Relaxed structures: P-6m2 InSe(0001) on Fm-3m PbS(111)

2 cells of InSe(0001) on 2 of PbS(111), with [1-210] along [10-1]; the film is strained by +4.4% and +4.4% in the plane and −3.2% along its normal. The learned potential PET-MAD placed the film on the substrate, for up to three pairs of terminations. DFT then relaxed up to 6 Å on each side of the interface, with the rest of the substrate held and the rest of the film rigid, and the same atoms of each slab alone.

The strained slab of P-6m2 InSe(0001) alone (16 In and 16 Se atoms), relaxed in r2SCAN+rVV10:
32
Lattice="4.2033 0 0 0 7.2804 0 0 0 43.2" pbc="T T F"
Se 0.004 2.448 6.76
Se 2.105 6.088 6.76
In 2.105 1.235 7.931
In 0.003 4.875 7.931
In 2.1 1.226 10.734
In 4.202 4.866 10.734
Se 4.201 2.44 11.899
Se 2.1 6.08 11.899
Se 2.1 1.22 14.946
Se 4.202 4.86 14.946
In 4.202 0.005 16.116
In 2.1 3.645 16.116
In 0 0.013 18.909
In 2.101 3.653 18.909
Se 2.101 1.225 20.076
Se 4.202 4.865 20.076
Se 4.201 2.436 23.122
Se 2.1 6.076 23.122
In 2.1 1.221 24.29
In 4.201 4.862 24.29
In 2.101 1.228 27.083
In 4.202 4.868 27.083
Se 4.201 2.44 28.252
Se 2.1 6.08 28.252
Se 2.1 1.22 31.3
Se 4.202 4.86 31.3
In 4.202 0.005 32.469
In 2.1 3.645 32.469
In 0.009 0.012 35.269
In 2.11 3.652 35.269
Se 2.11 1.225 36.44
Se 0.008 4.865 36.44
